Relaxed surfaces of B3Be3Li4 (Im-3m)

Miller indices refer to the conventional cell with roughly a = 7.0 Å. A slab's termination, or an adsorbate's site, needn't be the most stable one. Unless it was free, the lattice is the bulk crystal's, which may come from another functional.

A (321) slab (36 B, 36 Be and 48 Li atoms), relaxed in r2SCAN with the first 44 atoms held:
120
Lattice="6.2518 0 0 -2.0839 15.5946 0 0 0 25.1834" pbc="T T F"
B 0.489 2.324 10.436
Li 1.41 13.04 10.379
B 5.763 1.018 10.889
Li 2.758 5.897 10.946
Li 3.494 0.687 11.003
Be 1.042 8.076 11.145
Be -1.042 11.974 11.145
B 0.489 6.161 11.174
B 2.573 9.338 11.341
Be 5.21 2.785 11.627
Li 1.41 4.095 11.57
Be 1.042 10.582 11.627
Li 0.062 14.481 11.627
Li 4.106 14.481 11.627
Li 4.842 9.271 11.684
B 3.679 4.029 11.913
Be 1.042 1.392 12.109
Be 5.21 5.291 12.109
B -0.489 7.206 12.08
Li 3.494 7.47 12.308
Li 2.758 12.679 12.251
B 0.489 12.349 12.365
B -0.489 11.043 12.818
Li 4.842 0.327 12.875
Li 3.494 10.713 12.932
B 2.573 0.591 13.104
Be 3.126 2.506 13.074
Be 1.042 6.405 13.074
B 4.657 3.768 13.271
Li 1.41 14.12 13.499
Li 0.674 3.702 13.614
Be 3.126 5.013 13.556
Li -0.062 8.911 13.556
Li 2.146 8.911 13.556
Be -1.042 12.81 13.556
B 3.679 14.054 13.842
B 1.595 1.636 14.009
Be 1.042 11.417 14.039
Be -1.042 15.316 14.039
Li 5.578 1.901 14.238
Li 4.842 7.11 14.18
B 2.573 6.78 14.295
B 1.595 5.473 14.747
Li 4.842 10.352 14.804
Li 2.501 11.795 5.873
Li 0.008 7.716 6.657
Be 5.461 2.316 6.944
Li -0.646 12.163 7.064
Li 3.076 4.86 7.35
Li -1.737 15.511 7.35
B 1.558 12.829 7.49
Be 1.576 14.816 7.54
B 4.507 0.934 7.558
Be 3.11 7.699 7.565
Li 1.74 9.837 7.69
Li 4.301 9.855 7.718
B 5.137 3.795 7.917
B 3.908 2.541 7.955
Li 1.274 2.75 8.066
Be 5.092 5.78 8.234
B 0.48 13.591 8.348
Be 3.116 12.303 8.389
Be 2.947 0.978 8.515
B 4.783 7.66 8.451
B 3.55 6.544 9
Li 1.162 7.039 8.96
Li 0.632 11.425 9.015
B 0.073 14.963 9.076
Be 5.354 2.006 9.165
B 4.664 11.613 9.225
Be -1.072 13.486 9.444
Li -0.475 9.372 9.485
Li 2.944 14.89 9.464
Li 0.262 4.476 9.634
Li 4.075 4.416 9.711
Be 3.287 8.312 9.749
Be 1.087 0.626 9.866
B 1.66 9.534 9.958
Li 2.685 2.724 10.209
Be 5.091 6.866 10.241
Be 3.108 10.804 10.217
B 3.685 12.659 10.198
Be 3.245 0.931 14.943
Li -0.601 5.073 14.974
B 2.567 10.733 14.985
Be 3.144 12.588 14.966
B -1.66 13.858 15.225
Be 0.996 7.171 15.317
Be 2.965 15.08 15.435
Li 1.822 3.321 15.549
Li 4.261 3.381 15.473
Li 3.308 8.502 15.719
Be 1.072 9.906 15.739
Li 0.475 14.02 15.698
Be 2.982 5.792 16.018
B 1.588 11.779 15.958
B -0.073 8.429 16.108
Li 0.922 0.759 16.223
B 4.786 1.253 16.183
Li -0.632 11.966 16.168
B 3.552 0.137 16.732
Be -0.863 6.819 16.669
B -0.48 9.801 16.836
Be 3.135 11.089 16.794
Be 3.243 2.017 16.949
Li 0.81 5.047 17.117
B 4.427 5.256 17.228
B 3.199 4.002 17.267
Li 1.95 13.537 17.465
Li -1.74 13.555 17.494
Be 5.226 0.099 17.619
B 3.828 6.863 17.626
Be 4.676 8.576 17.643
B 4.694 10.563 17.693
Li 5.259 2.937 17.833
Li 1.737 7.881 17.833
Li 0.646 11.229 18.119
Be 2.875 5.481 18.239
Li 2.076 0.081 18.526
Li 3.751 11.597 19.31

A (411) slab (42 B, 42 Be and 56 Li atoms), relaxed in r2SCAN:
140
Lattice="10.2091 0 0 -5.1045 10.8284 0 0 0 25.9706" pbc="T T F"
Li 0.722 6.065 5.67
Li 7.445 5.53 6.272
Li -1.078 3.359 6.98
B -0.891 5.9 7.207
Li 0.004 0.207 7.304
Be 7.748 0.886 7.329
Li 5.03 1 7.556
B 0.381 7.044 7.589
Be 1.802 8.421 7.634
B 2.006 6.585 7.702
Be -1.361 7.603 7.659
Li 0.739 4.658 7.941
Li 3.945 7.661 8.1
Li 2.713 2.877 8.312
Li 6.979 2.945 8.367
B 0.052 8.534 8.351
B 2.976 10.186 8.438
Be -1.392 9.664 8.528
Li -3.644 7.993 8.627
B -3.208 10.263 8.638
Be -2.01 5.386 8.699
Be 1.089 9.987 8.678
B 0.096 2.616 8.83
B 3.009 0.556 8.874
Li 5.273 5.223 8.919
B 7.008 0.738 9.013
Be 2.73 5.548 8.983
Be 8.858 1.193 9.267
Be 1.245 1.092 9.386
Li 4.921 9.527 9.444
Li 0.137 6.272 9.604
Li 2.221 7.86 9.898
Be -1.126 3.676 10.037
Li 5.03 0.662 10.063
B 7.194 4.402 10.073
Be 1.22 3.608 10.232
Li -1.812 7.738 10.167
B 3.093 4.247 10.269
B 5.07 7.406 10.344
B -0.011 2.085 10.41
Be 2.53 10.431 10.427
Li 3.37 2.063 10.629
B -1.848 5.482 10.637
Be -2.647 10.243 10.585
Li 6.861 2.122 10.727
B 1.92 5.365 10.744
Li 5.152 3.584 10.807
Li 0.048 9.159 10.776
Be 3.796 5.96 10.952
Be 6.471 6.049 10.969
Li -5.083 10.811 11.348
Be -3.917 8.407 11.625
Be 3.931 8.41 11.753
Li 8.649 1.582 11.872
Li 0.021 5.384 11.87
B 2.021 9.147 11.895
Li 1.584 1.551 11.968
B 5.091 6.876 12.016
B -1.994 9.071 12.002
Be 7.699 4.312 12.051
B 5.088 1.522 12.183
Be 2.545 4.176 12.169
Li 1.649 6.981 12.294
B 3.197 10.21 12.305
Li 0.004 3.213 12.423
Li -1.595 6.909 12.418
B -3.175 10.14 12.443
Be 6.459 0.092 12.542
Be 3.768 0.109 12.56
Li 5.078 4.651 12.879
Li 0.027 8.583 13.091
Be 3.75 2.314 13.429
Be 6.441 2.297 13.411
B 8.28 3.095 13.527
Li 5.101 10.022 13.547
Li 6.699 6.326 13.553
B 1.907 3.025 13.666
Li 3.456 6.254 13.676
B 5.121 0.885 13.787
Be 2.56 9.059 13.802
Be -2.595 8.923 13.92
Li 8.625 0.855 14.002
B 7.099 4.164 13.969
B 0.014 6.358 13.955
Li 1.56 0.824 14.098
B 3.084 4.088 14.076
Li 5.083 7.851 14.101
Be 1.174 4.825 14.218
Be -1.187 4.828 14.345
Li -0.021 2.423 14.622
Be -1.367 7.185 15.001
Be 1.308 7.275 15.019
Li 3.348 0.285 15.244
Li 5.057 4.076 15.195
B 3.185 7.87 15.227
Li -0.048 9.65 15.163
Li 6.839 0.344 15.342
B -3.257 7.752 15.334
Be 7.751 2.992 15.385
Be 2.574 2.803 15.543
B 0.011 0.321 15.56
B 0.035 5.829 15.627
B 2.011 8.988 15.702
Be 3.885 9.626 15.738
Li 6.916 5.497 15.804
Li 5.179 1.744 15.908
B -2.09 8.833 15.897
Be -3.979 9.558 15.934
Li 2.883 5.375 16.073
Li 4.967 6.962 16.367
Li 0.183 3.708 16.526
Be 8.965 1.315 16.585
Be 1.351 1.214 16.703
B 3.201 1.668 16.958
Be 2.375 7.687 16.987
B 7.2 1.85 17.097
Li -0.168 8.012 17.052
B 5.008 10.618 17.141
B 8.312 2.972 17.333
Be 4.016 3.247 17.292
Li -1.46 5.242 17.343
Be -3.094 7.849 17.272
Be 6.497 3.571 17.443
B 2.128 3.049 17.533
B 5.053 4.701 17.619
Li -1.874 10.289 17.604
Li 2.391 10.357 17.659
Li 1.159 5.574 17.871
Li 4.365 8.577 18.03
Be 3.303 4.813 18.337
Be 6.466 5.631 18.312
B 3.099 6.65 18.268
Li 5.179 1.406 18.414
B 4.723 6.191 18.382
Be 2.461 1.52 18.641
Li -0.004 2.199 18.667
B 5.995 7.335 18.763
Li -4.026 9.875 18.991
Li -2.34 7.705 19.699
Li 4.382 7.17 20.301

A (332) slab (42 B, 42 Be and 56 Li atoms), relaxed in r2SCAN with the first 58 atoms held:
140
Lattice="10.2091 0 0 0 11.9712 0 0 0 24.8335" pbc="T T F"
B 1.954 0.255 10.336
B 8.256 0.255 10.336
B 0 5.119 10.469
Be 3.828 8.162 10.493
Be 6.381 8.162 10.493
Li 0 1.44 10.56
Li 3.454 5.409 10.606
Li 6.756 5.409 10.606
Li 0 9.378 10.652
Li 5.105 2.593 11.104
Li 1.651 6.562 11.149
Li 8.558 6.562 11.149
Li 5.105 10.531 11.195
Be 1.276 3.809 11.262
Be 8.933 3.809 11.262
B 5.105 6.852 11.286
B 3.151 11.716 11.419
B 7.058 11.716 11.419
Be 2.552 1.632 11.647
Be 7.657 1.632 11.647
B 3.151 3.52 11.875
B 7.058 3.52 11.875
B 5.105 8.384 12.008
Be 1.276 11.427 12.032
Be 8.933 11.427 12.032
Li 5.105 4.705 12.099
Li 1.651 8.674 12.145
Li 8.558 8.674 12.145
Li 5.105 0.672 12.191
Li 0 5.858 12.643
Li 0 1.825 12.734
Li 3.454 9.827 12.689
Li 6.756 9.827 12.689
Be 3.828 7.074 12.802
Be 6.381 7.074 12.802
B 0 10.117 12.825
B 1.954 3.01 12.958
B 8.256 3.01 12.958
Be 2.552 4.897 13.186
Be 7.657 4.897 13.186
B 1.954 6.785 13.414
B 8.256 6.785 13.414
B 0 11.649 13.547
Be 3.828 2.721 13.571
Be 6.381 2.721 13.571
Li 0 7.97 13.638
Li 0 3.937 13.73
Li 3.454 11.939 13.684
Li 6.756 11.939 13.684
Li 1.651 1.121 14.228
Li 8.558 1.121 14.228
Li 5.105 9.123 14.182
Li 5.105 5.089 14.273
Be 1.276 10.339 14.341
Be 8.933 10.339 14.341
B 5.105 1.411 14.364
B 3.151 6.274 14.497
B 7.058 6.274 14.497
Li 4.939 0.292 6.047
Li 9.489 10.984 6.299
Li 9.899 7.242 6.664
Li 6.865 7.525 6.823
Li 0.226 4.541 7.09
Be 7.642 3.781 7.421
B 8.287 5.635 7.37
Li 4.962 3.946 7.705
B 1.791 6.29 7.667
B 0.282 9.606 7.69
Be 3.749 1.448 7.811
Be 6.455 1.702 7.769
Be 1.547 8.163 7.824
Li 2.295 11.478 7.759
Li 7.054 11.098 7.934
B 5.159 0.285 8.247
B 2.881 5.287 8.214
B 7.023 5.322 8.299
Be 8.746 9.215 8.263
Li 1.445 2.108 8.637
Li 4.834 9.857 8.581
Li 8.745 1.962 8.754
B 6.985 8.885 8.781
B 1.369 9.676 8.826
Be 7.716 6.988 8.85
B 5.065 1.835 9.048
Li 5.166 6.411 8.951
Be 2.839 7.021 8.969
Be 8.835 4.822 9.161
Be 1.338 4.902 9.23
Li 10.161 11.386 9.178
Li 10.195 7.165 9.265
Li 3.351 3.281 9.521
Li 6.731 3.283 9.584
B 2.335 8.652 9.614
B 10.204 3.562 9.713
Be 3.874 0.541 9.812
Be 6.341 0.62 9.817
B 8.195 8.435 9.956
Be 7.618 10.248 10.215
Be 2.505 10.389 10.254
Be 2.6 8.112 14.58
Be 7.695 8.253 14.618
B 7.119 10.066 14.878
Be 8.973 5.91 15.016
Be 1.23 5.989 15.021
B 5.11 2.968 15.12
Li 8.582 3.247 15.249
B 2.769 9.849 15.22
Li 1.753 3.248 15.313
Be 3.767 1.628 15.603
Li 5.119 11.336 15.568
Be 6.479 1.707 15.673
Li 5.152 7.115 15.656
B 0.039 4.695 15.785
Li 10.148 0.119 15.883
Be 2.266 11.48 15.864
B 3.736 8.825 16.008
Be 7.598 11.513 15.983
Li 6.568 4.568 16.079
B 8.329 9.616 16.053
Li 3.66 4.422 16.197
Li 0.271 8.644 16.252
B 8.29 1.208 16.534
B 2.223 1.243 16.62
B 10.155 6.245 16.587
Be 6.568 9.286 16.57
Li 8.26 7.403 16.9
Be 1.355 5.081 17.022
Be 3.558 10.338 17.009
Li 0.143 2.584 17.128
Be 8.859 4.828 17.064
Li 2.809 7.023 17.074
B 4.823 8.895 17.144
B 3.314 0.24 17.167
Be 7.671 2.748 17.412
B 7.027 0.895 17.464
Li 4.879 1.988 17.744
Li 8.449 10.976 18.011
Li 5.415 11.258 18.17
Li 5.824 7.517 18.534
Li 0.165 6.238 18.787
